Relaxed structures from a DFT study of interstitial H near the interface of amorphous Al2O3 on amorphous InGa3Zn2O8

They can include metastable forms and reference structures, such as a clean host or a free molecule. Learned potentials proposed many of the starting structures, and made any amorphous part.

A periodic cell (Al52Ga30HIn10O158Zn20, charge +1), relaxed in r2SCAN:
271
Lattice="11 0 0 0 11 0 0 0 25.3497" pbc="T T T"
Ga 8.357 3.904 0.23
O 7.857 9.381 0.225
O 0.276 9.907 0.283
In 2.509 3.905 0.434
Zn 7.548 0.333 0.714
Zn 3.599 0.679 0.683
O 5.601 7.194 0.729
Ga 9.577 9.096 0.925
Ga 5.535 5.235 0.962
Ga 3.432 7.341 1.003
O 5.781 3.197 1.208
O 3.677 5.468 1.165
O 8.939 5.465 1.156
In 10.973 6.193 1.247
O 1.508 7.727 1.2
O 8.971 2.825 1.617
O 2.981 2.292 1.675
Zn 10.916 2.872 1.692
O 3.283 10.102 1.724
O 0.354 0.991 1.763
Zn 1.433 9.704 1.9
O 8.969 10.56 2.134
O 6.256 0.359 2.183
O 0.774 4.466 2.324
O 9.852 7.801 2.325
Ga 6.022 2.103 2.622
O 5.998 5.508 2.803
Zn 8.289 6.414 2.754
O 3.919 7.819 2.782
O 7.244 8 3.111
Ga 10.275 0.384 3.151
Zn 8.673 3.697 3.267
Ga 5.609 7.285 3.333
Ga 3.84 9.864 3.444
Ga 2.804 2.013 3.454
In 7.269 10.016 3.462
O 0.36 9.834 3.595
O 7.261 2.474 3.944
O 4.628 2.551 3.863
Zn 4.747 4.586 3.895
O 0.923 6.718 3.882
Ga 10.69 8.079 3.959
O 2.856 0.346 4.129
Ga 1.244 4.813 4.075
O 9.998 1.858 4.28
O 8.715 5.257 4.302
Zn 2.772 7.138 4.307
O 5.402 9.771 4.399
O 1.735 2.947 4.58
O 3.085 5.215 4.68
O 8.63 10.692 4.925
O 2.928 8.911 5.034
Zn 1.584 10.349 5.111
Ga 8.297 1.539 5.2
O 5.149 7.22 5.165
Ga 5.468 2.468 5.558
O 5.878 4.277 5.623
O 10.036 8.02 5.649
Zn 10.704 2.899 5.848
O 0.504 4.698 5.826
Ga 4.595 8.848 5.964
O 6.639 1.171 6.116
In 7.792 5.002 6.191
Zn 4.78 5.865 6.417
O 8.746 2.885 6.493
In 2.431 3.872 6.519
Zn 10.727 6.326 6.573
O 4.028 2.437 6.734
In 9.097 9.588 6.679
O 0.542 10.315 6.68
O 4.51 10.443 6.986
O 7.068 9.177 7.204
O 0.954 2.457 7.439
Ga 6.284 10.823 7.357
O 9.159 5.773 7.482
O 1.295 7.05 7.491
Zn 1.54 0.595 7.711
O 6.299 6.003 7.661
Ga 0.832 8.754 7.739
O 3.619 5.094 7.757
O 4.19 8.035 7.781
O 8.839 0.273 8.055
Ga 4.419 1.922 8.448
In 8.021 2.22 8.454
O 10.102 8.911 8.492
O 6.105 1.167 8.693
Zn 2.842 6.694 8.714
Ga 3.839 9.774 8.661
In 6.158 7.833 8.753
O 3.126 0.735 8.89
Ga 5.428 4.83 8.943
O 2.009 9.524 8.875
O 7.111 3.987 9.11
Ga 0.373 2.721 9.204
Zn 8.763 5.104 9.215
O 9.649 3.221 9.524
O 5.446 9.696 9.637
O 0.221 0.879 9.736
O 4.481 3.295 9.663
Ga 9.59 10.898 9.743
O 1.591 3.952 9.854
Ga 9.501 7.926 9.914
O 4.851 6.305 9.969
O 7.755 7.424 9.987
Zn 1.865 0.004 10.332
O 9.975 6.224 10.41
Zn 6.261 0.241 10.526
O 8.21 0.964 10.562
O 2.035 6.88 10.628
Ga 3.07 3.337 10.835
O 9.835 9.476 11.007
In 0.669 5.371 11.209
O 2.94 9.764 11.298
O 2.429 1.728 11.493
In 9.169 2.582 11.625
Zn 7.907 6.341 11.658
Ga 4.495 6.342 11.77
Ga 2.186 8.239 11.889
O 5.228 1.026 12.009
O 10.993 3.484 12.071
O 8.228 4.442 12.114
O 3.616 4.632 12.064
Zn 3.613 0.128 12.477
O 6.143 6.805 12.46
H 7.9 0.633 12.847
Ga 1.065 1.532 12.766
O 10.28 1.067 12.896
O 3.542 7.466 12.942
Ga 9.898 9.075 12.851
O 8.544 7.819 12.962
O 0.646 8.289 13.021
O 7.872 1.491 13.308
O 0.488 5.62 13.321
Ga 6.037 1.868 13.374
O 1.941 0.029 13.495
Ga 6.788 8.2 13.548
O 6.137 3.656 13.713
O 6.627 10.012 13.747
Zn 4.194 4.164 13.793
Al 7.831 4.334 13.801
Al 0.103 3.997 13.865
O 1.364 2.756 14.045
Al 0.667 7.029 14.306
O 9.411 3.769 14.541
O 9.777 9.959 14.472
Ga 9.609 0.827 14.686
O 7.545 5.739 14.806
Al 3.769 7.509 14.779
O 4.253 5.721 15.009
O 5.524 1.376 15.115
O 5.796 7.651 15.106
O 3.414 9.296 15.083
Al 2.061 10.476 15.138
O 2.121 6.789 15.213
Al 6.528 10.857 15.275
O 10.361 7.271 15.44
O 3.34 3.45 15.497
Al 5.904 5.855 15.67
Al 1.531 2.501 15.818
O 0.795 4.285 15.808
Al 2.538 5.133 15.834
O 8.119 0.393 15.9
Al 8.763 6.567 15.873
O 2.382 0.959 16.038
O 10.621 1.861 15.955
Al 10.031 8.994 16.027
O 8.314 8.301 16.134
O 0.749 9.677 16.062
Al 4.838 2.72 16.189
Al 9.836 3.516 16.396
O 5.878 4.166 16.48
O 5.791 9.844 16.496
Al 4.133 9.359 16.724
Al 6.646 8.278 16.763
O 9.046 5.136 16.903
O 8.151 2.838 16.993
O 4.136 7.643 17.019
O 6.818 6.421 17.169
Al 7.391 4.389 17.39
Al 8.048 1.179 17.504
O 2.645 5.302 17.577
O 4.415 1.976 17.681
O 2.998 10.205 17.651
O 1.657 2.592 17.752
Al 1.258 9.634 17.791
Al 2.795 1.036 17.92
Al 2.963 6.967 18.147
O 10.298 9.126 18.101
O 10.415 3.465 18.196
O 1.507 7.955 18.222
O 6.621 0.602 18.348
Al 1.301 4.335 18.371
O 9.469 0.802 18.481
Al 0.027 1.802 18.521
O 6.936 8.562 18.492
O 1.021 0.233 18.573
O 0.224 5.726 18.581
Al 7.352 6.856 18.95
Al 10.868 7.435 18.948
Al 9.57 5.055 18.96
O 9.104 6.872 19.031
O 7.614 4.794 19.091
Al 5.238 1.563 19.233
Al 6.468 10.068 19.438
Al 9.559 10.243 19.357
O 3.499 0.947 19.674
O 4.808 9.361 19.657
O 3.559 6.788 19.775
O 6.07 2.919 20.137
O 1.988 4.25 20.08
O 6.056 6.448 20.09
O 0.576 1.915 20.236
O 8.07 10.098 20.246
Al 1.091 0.169 20.478
Al 6.235 4.707 20.543
O 5.812 0.471 20.642
Al 4.999 7.839 20.641
O 2.193 9.748 20.581
O 9.88 4.718 20.681
O 0.281 7.502 20.671
Al 3.87 10.476 20.686
Al 3.038 5.503 20.84
O 10.552 10.329 20.772
Al 1.397 3.036 21.259
O 4.466 4.606 21.396
Al 6.67 1.825 21.501
Al 1.818 8.163 21.54
Al 0.136 5.839 21.552
O 6.355 8.607 21.587
O 1.891 6.261 21.938
O 3.682 8.207 21.884
Al 7.71 9.587 21.911
O 8.349 2.357 21.979
O 7.279 4.892 22.038
Al 8.963 4.222 22.154
O 1.107 0.424 22.271
O 2.778 2.459 22.262
O 0.499 3.989 22.402
O 4.004 10.936 22.489
Al 10.725 10.193 22.598
Al 4.219 3.404 22.676
O 9.198 9.068 22.728
O 9.864 6.044 22.775
O 7.199 0.116 22.862
O 5.712 2.471 22.853
O 0.913 8.843 23.04
Al 2.576 0.834 23.056
O 5.08 6.398 23.423
Al 8.539 1.379 23.476
Al 6.654 5.776 23.453
Al 4.285 7.916 23.49
Al 5.465 10.814 23.534
Al 9.323 7.482 23.56
O 10.039 0.491 23.879
O 9.323 3.771 23.949
O 7.652 7.124 24.048
Al 0.089 3.978 24.082
O 5.46 9.149 24.141
O 4.103 3.5 24.434
O 2.956 8.021 24.643
O 2.155 0.559 24.707
Al 5.758 2.609 24.776
O 6.69 4.588 24.832
Al 1.13 8.398 24.788
O 5.173 0.875 24.908
O 7.585 1.931 24.876
O 0.968 5.181 25.003
O 10.342 7.711 24.996
O 0.562 2.608 25.093
Al 6.646 8.204 25.075
Al 0.448 0.762 25.241

A periodic cell (Al52Ga30HIn10O158Zn20, net moment 1 μB), relaxed in r2SCAN:
271
Lattice="11 0 0 0 11 0 0 0 25.3497" pbc="T T T"
O 7.869 9.36 0.2
Ga 8.331 3.919 0.28
O 0.3 9.9 0.282
In 2.525 3.875 0.422
O 5.575 7.164 0.629
Zn 7.561 0.307 0.662
Zn 3.633 0.648 0.706
Ga 9.588 9.086 0.93
Ga 5.535 5.217 0.951
Ga 3.442 7.325 1.018
O 3.679 5.447 1.146
O 8.953 5.487 1.102
O 5.823 3.186 1.182
O 1.523 7.722 1.21
In 0.001 6.185 1.281
O 8.998 2.827 1.608
O 3.02 2.272 1.67
Zn 10.941 2.859 1.715
O 3.305 10.059 1.719
O 0.377 0.981 1.775
Zn 1.445 9.697 1.922
O 6.269 0.342 2.139
O 8.989 10.555 2.105
O 0.803 4.452 2.318
O 9.859 7.789 2.324
Ga 6.035 2.081 2.607
Zn 8.294 6.387 2.749
O 6.004 5.506 2.779
O 3.947 7.788 2.784
O 7.24 7.997 3.025
Ga 10.278 0.367 3.167
Zn 8.73 3.618 3.322
Ga 5.63 7.273 3.367
In 7.285 10.01 3.44
Ga 2.823 1.999 3.455
Ga 3.857 9.842 3.45
O 0.371 9.821 3.604
O 0.938 6.707 3.848
O 7.274 2.424 3.93
O 4.648 2.524 3.855
Zn 4.768 4.563 3.892
Ga 10.696 8.062 3.964
O 2.855 0.322 4.109
Ga 1.272 4.799 4.078
O 9.991 1.88 4.254
O 8.715 5.233 4.279
Zn 2.779 7.13 4.322
O 5.429 9.758 4.389
O 1.756 2.94 4.571
O 3.108 5.215 4.67
O 8.67 10.676 4.898
O 2.968 8.899 5.032
Zn 1.608 10.326 5.135
Ga 8.296 1.508 5.216
O 5.199 7.214 5.184
Ga 5.471 2.438 5.568
O 5.888 4.25 5.6
O 10.012 7.98 5.633
O 0.511 4.692 5.815
Zn 10.686 2.902 5.866
Ga 4.641 8.848 5.983
O 6.646 1.144 6.134
In 7.798 4.998 6.189
Zn 4.793 5.834 6.403
O 8.738 2.87 6.486
In 2.422 3.849 6.545
Zn 10.741 6.317 6.587
O 4.027 2.417 6.737
In 9.095 9.553 6.682
O 0.553 10.273 6.696
O 4.528 10.447 7.001
O 7.052 9.139 7.19
O 0.926 2.442 7.43
Ga 6.31 10.804 7.41
O 9.171 5.752 7.481
O 1.323 7.037 7.479
O 6.306 5.986 7.65
Zn 1.507 0.587 7.727
O 3.639 5.073 7.751
O 4.205 8.039 7.774
Ga 0.841 8.731 7.786
O 8.786 0.229 8.072
Ga 4.411 1.902 8.455
In 7.995 2.209 8.458
O 10.094 8.854 8.486
O 6.089 1.149 8.732
Zn 2.891 6.704 8.687
Ga 3.843 9.775 8.673
In 6.161 7.806 8.768
O 3.105 0.726 8.902
Ga 5.426 4.813 8.939
O 2.02 9.488 8.93
O 7.1 3.981 9.125
Ga 0.338 2.708 9.204
Zn 8.766 5.079 9.214
O 9.615 3.195 9.511
O 0.202 0.852 9.724
O 4.486 3.27 9.681
O 5.455 9.683 9.652
O 1.603 3.936 9.781
Ga 9.546 10.894 9.774
O 4.829 6.294 9.948
Ga 9.465 7.885 9.909
O 7.735 7.335 10.022
Zn 1.848 0.012 10.351
O 10.005 6.199 10.38
Zn 6.284 0.21 10.588
O 8.168 0.964 10.575
O 2.113 6.934 10.608
Ga 3.052 3.342 10.814
O 9.74 9.439 11.002
In 0.749 5.41 11.103
O 2.959 9.84 11.351
O 2.439 1.759 11.555
In 9.097 2.552 11.64
Zn 7.879 6.198 11.668
Ga 4.416 6.326 11.744
O 10.975 3.509 11.937
Ga 2.194 8.3 11.877
O 3.492 4.662 12.046
O 8.184 4.375 12.182
O 5.358 0.843 12.255
O 6.091 6.661 12.445
Zn 3.566 0.234 12.541
O 10.25 1.112 12.84
Ga 1.026 1.587 12.804
Ga 9.801 9.047 12.832
O 3.526 7.492 12.947
O 8.57 7.648 13.036
O 0.628 8.343 12.974
H 5.959 10.192 12.966
O 0.631 5.649 13.229
O 6.738 9.83 13.407
O 1.892 0.098 13.541
Ga 6.777 8.011 13.503
Ga 6.188 1.779 13.585
Al 0.039 4.07 13.629
O 8.018 2.093 13.735
O 5.963 3.604 13.732
Zn 4.116 4.141 13.761
Al 7.799 4.053 13.877
O 1.256 2.879 14.075
Al 0.701 7.06 14.219
O 9.665 10.02 14.393
Ga 9.417 0.945 14.592
O 9.562 4.119 14.579
Al 3.727 7.506 14.782
O 7.467 5.569 14.858
O 4.2 5.719 15.005
O 5.787 7.633 15.101
O 3.342 9.299 15.09
O 2.08 6.8 15.229
Al 1.987 10.496 15.167
O 5.479 1.434 15.307
O 10.362 7.314 15.295
O 3.249 3.471 15.513
Al 5.843 5.824 15.67
Al 8.814 6.509 15.669
Al 1.436 2.525 15.845
O 10.538 1.94 15.908
Al 2.526 5.157 15.873
Al 9.951 9.018 15.877
O 8.166 0.406 16.034
O 2.29 0.981 16.059
O 0.831 4.307 16.136
O 8.303 8.22 16.099
O 0.645 9.699 16.069
Al 6.416 0.332 16.306
Al 4.729 2.816 16.254
Al 9.946 3.693 16.363
O 5.806 4.183 16.559
O 5.717 9.794 16.56
Al 4.048 9.33 16.734
O 8.229 3.029 16.815
Al 6.643 8.242 16.751
O 9.092 5.294 16.946
O 4.075 7.626 17.008
O 6.722 6.402 17.203
Al 7.398 4.517 17.317
Al 8.289 1.447 17.491
O 2.686 5.321 17.616
O 2.915 10.206 17.635
O 4.287 2.001 17.712
O 1.605 2.562 17.826
Al 1.154 9.637 17.805
Al 2.716 1.032 17.947
O 6.626 1.01 17.96
O 10.377 3.504 18.237
Al 2.921 6.983 18.169
O 10.284 9.151 18.208
Al 1.246 4.375 18.259
O 1.474 7.975 18.262
O 6.915 8.523 18.503
O 0.974 0.233 18.628
O 9.487 0.915 18.611
Al 0.049 1.87 18.614
O 0.212 5.777 18.612
Al 9.56 5.094 18.958
Al 7.323 6.812 18.959
Al 10.817 7.47 19.006
O 7.602 4.776 19.067
O 9.062 6.884 19.15
Al 5.245 1.568 19.176
Al 9.568 10.302 19.395
O 4.685 9.236 19.642
O 3.471 0.904 19.688
O 3.513 6.76 19.8
Al 6.418 9.708 19.764
O 1.938 4.243 20.051
O 6.027 6.399 20.115
O 6.087 2.847 20.173
O 0.557 1.902 20.32
O 8.093 10.108 20.252
O 5.885 0.386 20.408
Al 1.068 0.158 20.519
Al 6.232 4.639 20.522
Al 4.892 7.724 20.646
O 2.128 9.704 20.596
Al 3.789 10.409 20.636
O 9.885 4.723 20.68
O 0.242 7.489 20.738
Al 3.002 5.444 20.822
O 10.52 10.36 20.847
Al 1.417 3.045 21.258
O 4.447 4.556 21.356
O 6.389 8.685 21.361
Al 6.718 1.669 21.514
Al 0.133 5.808 21.562
Al 1.786 8.135 21.569
O 8.385 2.355 21.949
O 1.89 6.23 21.946
O 3.659 8.206 21.91
Al 7.76 9.62 21.94
O 7.285 4.865 22.02
Al 8.959 4.209 22.102
O 1.134 0.39 22.312
O 2.784 2.449 22.266
O 0.507 3.978 22.409
O 4.024 10.934 22.42
Al 4.247 3.365 22.648
O 7.08 0.109 22.726
Al 10.733 10.207 22.65
O 5.726 2.418 22.825
O 9.865 5.958 22.841
O 9.205 9.066 22.784
Al 2.609 0.824 23.054
O 0.905 8.825 23.07
O 5.101 6.399 23.279
Al 6.662 5.762 23.419
Al 4.273 7.882 23.502
Al 5.455 10.801 23.496
Al 8.8 1.751 23.578
Al 9.346 7.452 23.576
O 10.086 0.558 23.922
O 9.344 3.59 23.935
O 7.649 7.127 23.99
Al 0.116 3.986 24.087
O 5.492 9.116 24.056
O 4.136 3.491 24.411
O 2.201 0.555 24.712
Al 5.77 2.567 24.747
O 2.963 7.999 24.653
O 6.715 4.597 24.806
Al 1.138 8.385 24.811
O 5.173 0.841 24.886
O 7.584 1.923 24.862
O 0.976 5.19 25.006
O 10.353 7.698 25.009
Al 6.658 8.194 25.047
O 0.615 2.617 25.101
Al 0.5 0.759 25.265

A periodic cell (Al52Ga30HIn10O158Zn20, net moment 1 μB), relaxed in r2SCAN:
271
Lattice="11 0 0 0 11 0 0 0 25.3497" pbc="T T T"
Ga 8.355 3.909 0.217
O 7.862 9.377 0.207
O 0.277 9.902 0.272
In 2.499 3.904 0.441
Zn 7.572 0.334 0.708
Zn 3.591 0.679 0.683
O 5.59 7.194 0.701
Ga 9.58 9.091 0.917
Ga 5.53 5.233 0.951
Ga 3.436 7.347 0.994
O 8.947 5.472 1.125
O 5.776 3.196 1.196
O 3.674 5.472 1.151
In 10.982 6.191 1.244
O 1.512 7.729 1.186
O 8.971 2.826 1.594
O 2.978 2.287 1.673
Zn 10.916 2.856 1.702
O 3.287 10.095 1.716
O 0.351 0.975 1.764
Zn 1.432 9.712 1.896
O 8.983 10.559 2.11
O 6.268 0.356 2.166
O 0.788 4.457 2.306
O 9.864 7.801 2.32
Ga 6.036 2.1 2.607
Zn 8.293 6.413 2.728
O 6.012 5.513 2.78
O 3.933 7.819 2.773
O 7.253 8.009 3.062
Ga 10.274 0.37 3.17
Zn 8.698 3.688 3.26
Ga 5.625 7.287 3.325
Ga 3.853 9.857 3.437
Ga 2.821 2.006 3.457
In 7.289 10.021 3.453
O 0.378 9.829 3.601
O 0.951 6.72 3.847
O 4.646 2.543 3.851
O 7.28 2.471 3.922
Zn 4.781 4.582 3.896
Ga 10.709 8.067 3.956
O 2.867 0.335 4.127
Ga 1.268 4.815 4.058
O 10.015 1.891 4.252
O 8.742 5.268 4.266
Zn 2.797 7.135 4.305
O 5.425 9.76 4.378
O 1.751 2.95 4.572
O 3.108 5.216 4.648
O 8.702 10.702 4.875
O 2.968 8.9 5.041
Zn 1.608 10.318 5.123
Ga 8.325 1.548 5.189
O 5.196 7.212 5.158
Ga 5.504 2.457 5.543
O 5.914 4.27 5.604
O 10.092 8.027 5.663
Zn 10.729 2.923 5.836
O 0.535 4.724 5.81
Ga 4.649 8.848 5.958
O 6.672 1.143 6.074
In 7.84 5.02 6.165
Zn 4.835 5.855 6.42
O 8.763 2.916 6.464
In 2.465 3.885 6.506
Zn 10.786 6.338 6.607
O 4.056 2.428 6.712
In 9.162 9.606 6.664
O 0.607 10.311 6.727
O 4.593 10.441 6.984
O 7.146 9.163 7.205
O 0.984 2.479 7.419
Ga 6.375 10.822 7.371
O 9.194 5.798 7.465
O 1.303 7.073 7.585
Zn 1.618 0.646 7.669
O 3.643 5.105 7.734
O 6.361 5.982 7.652
O 4.27 8.034 7.764
Ga 0.872 8.787 7.834
O 8.857 0.318 7.985
Ga 4.48 1.916 8.419
In 8.074 2.276 8.445
O 10.132 9.036 8.618
O 6.171 1.185 8.681
Zn 2.933 6.718 8.695
Ga 3.924 9.767 8.654
In 6.24 7.817 8.761
O 3.183 0.725 8.863
Ga 5.524 4.831 8.97
O 2.112 9.463 8.958
Ga 0.417 2.724 9.193
O 7.201 4.024 9.212
Zn 8.833 5.21 9.237
O 9.712 3.276 9.496
O 4.554 3.295 9.632
O 5.543 9.698 9.624
O 0.284 0.867 9.72
Ga 9.642 10.88 9.655
O 1.647 3.94 9.854
O 4.907 6.304 9.944
O 7.849 7.295 9.991
Ga 9.561 7.946 10.02
Zn 1.952 0.007 10.316
O 10.202 6.274 10.346
Zn 6.37 0.248 10.535
O 8.296 0.994 10.527
O 2.308 6.885 10.744
Ga 3.154 3.35 10.799
O 9.803 9.516 11.127
In 0.819 5.378 11.214
O 3.023 9.808 11.353
O 2.553 1.741 11.484
In 9.114 2.695 11.551
Zn 7.702 6.294 11.716
Ga 4.29 6.423 11.703
O 5.386 1.011 12.047
Ga 2.204 8.331 11.969
O 10.991 3.475 12.09
O 3.548 4.659 12.051
H 10.231 0.189 12.242
O 8.204 4.493 12.166
O 5.974 6.931 12.389
Zn 3.735 0.162 12.514
O 10.371 1.018 12.724
Ga 1.184 1.591 12.722
Ga 9.802 8.949 12.935
O 8.429 7.749 13.031
O 0.622 8.305 13.042
O 3.465 7.493 13.063
O 0.675 5.621 13.316
Ga 6.244 1.812 13.418
O 1.987 0.068 13.485
Ga 6.66 8.224 13.541
O 8.111 2.044 13.611
O 6.047 3.623 13.695
Al 7.842 4.103 13.848
Zn 4.187 4.151 13.76
O 6.555 10.023 13.812
Al 0.138 4.046 13.857
O 1.333 2.753 14.06
Al 0.732 7.035 14.313
O 9.696 10.036 14.442
O 9.526 4.03 14.609
Ga 9.368 0.922 14.68
O 7.482 5.602 14.814
Al 3.746 7.503 14.877
O 4.209 5.692 15.033
O 5.532 1.351 15.129
O 5.766 7.61 15.127
O 3.386 9.313 15.131
Al 2.026 10.48 15.126
O 2.099 6.798 15.333
O 10.336 7.294 15.326
Al 6.452 10.82 15.351
O 3.314 3.415 15.501
Al 5.874 5.793 15.659
Al 8.775 6.499 15.726
Al 1.516 2.502 15.826
O 10.527 1.891 15.868
O 0.836 4.277 15.871
Al 2.556 5.11 15.863
O 8.044 0.341 15.97
Al 9.969 9.005 15.986
O 0.697 9.67 16.035
O 2.322 0.943 16.055
O 8.288 8.219 16.112
Al 4.816 2.69 16.175
Al 9.847 3.571 16.39
O 5.839 4.123 16.503
O 5.751 9.791 16.561
Al 6.623 8.214 16.768
Al 4.085 9.355 16.78
O 9.033 5.189 16.935
O 8.142 2.869 16.958
O 4.078 7.634 17.019
O 6.725 6.374 17.202
Al 7.365 4.424 17.376
Al 8.014 1.219 17.519
O 2.649 5.279 17.612
O 4.375 1.942 17.671
O 2.938 10.201 17.683
O 1.616 2.57 17.769
Al 1.194 9.634 17.772
Al 2.751 1.027 17.928
Al 2.909 6.96 18.149
O 10.251 9.132 18.092
O 10.396 3.474 18.195
O 1.46 7.962 18.225
O 6.594 0.617 18.356
Al 1.271 4.335 18.356
O 9.435 0.834 18.495
O 6.929 8.539 18.493
O 0.963 0.224 18.583
Al 10.998 1.813 18.55
O 0.202 5.735 18.582
Al 9.545 5.065 18.96
Al 7.329 6.835 18.957
Al 10.829 7.439 18.961
O 7.597 4.779 19.096
O 9.076 6.872 19.093
Al 5.199 1.557 19.229
Al 9.538 10.262 19.349
Al 6.448 10.055 19.422
O 4.781 9.355 19.631
O 3.456 0.948 19.685
O 3.525 6.797 19.774
O 6.044 2.904 20.136
O 1.96 4.248 20.076
O 6.028 6.434 20.095
O 8.048 10.116 20.234
O 0.551 1.91 20.255
Al 1.073 0.16 20.481
Al 6.215 4.693 20.535
O 5.768 0.455 20.638
Al 4.976 7.834 20.624
O 2.178 9.744 20.588
O 9.874 4.702 20.678
O 0.269 7.497 20.678
Al 3.856 10.472 20.684
Al 3.018 5.497 20.83
O 10.528 10.327 20.772
Al 1.387 3.035 21.259
O 4.443 4.594 21.386
Al 6.648 1.803 21.495
Al 1.807 8.157 21.536
Al 0.126 5.829 21.551
O 6.338 8.614 21.556
O 1.883 6.257 21.938
O 3.674 8.211 21.877
Al 7.695 9.587 21.895
O 8.329 2.349 21.962
O 7.264 4.882 22.029
Al 8.946 4.211 22.141
O 1.09 0.414 22.275
O 2.764 2.451 22.261
O 0.498 3.991 22.404
O 3.986 10.928 22.491
Al 10.707 10.187 22.597
Al 4.203 3.399 22.673
O 9.18 9.063 22.719
O 7.181 0.12 22.842
O 5.695 2.464 22.846
O 9.85 6.036 22.771
O 0.899 8.837 23.035
Al 2.56 0.827 23.055
Al 6.644 5.774 23.44
O 5.07 6.393 23.397
Al 8.531 1.385 23.465
Al 4.282 7.913 23.479
Al 5.451 10.814 23.528
Al 9.316 7.479 23.553
O 10.022 0.486 23.875
O 9.314 3.749 23.93
O 7.642 7.123 24.032
Al 0.08 3.97 24.08
O 5.462 9.146 24.123
O 4.092 3.5 24.431
O 2.956 8.025 24.63
O 2.146 0.558 24.706
Al 5.747 2.603 24.77
O 6.686 4.589 24.819
Al 1.128 8.397 24.782
O 5.157 0.873 24.899
O 7.571 1.925 24.863
O 0.962 5.176 24.993
O 10.338 7.709 24.986
O 0.55 2.6 25.091
Al 6.646 8.206 25.065
Al 0.439 0.757 25.242
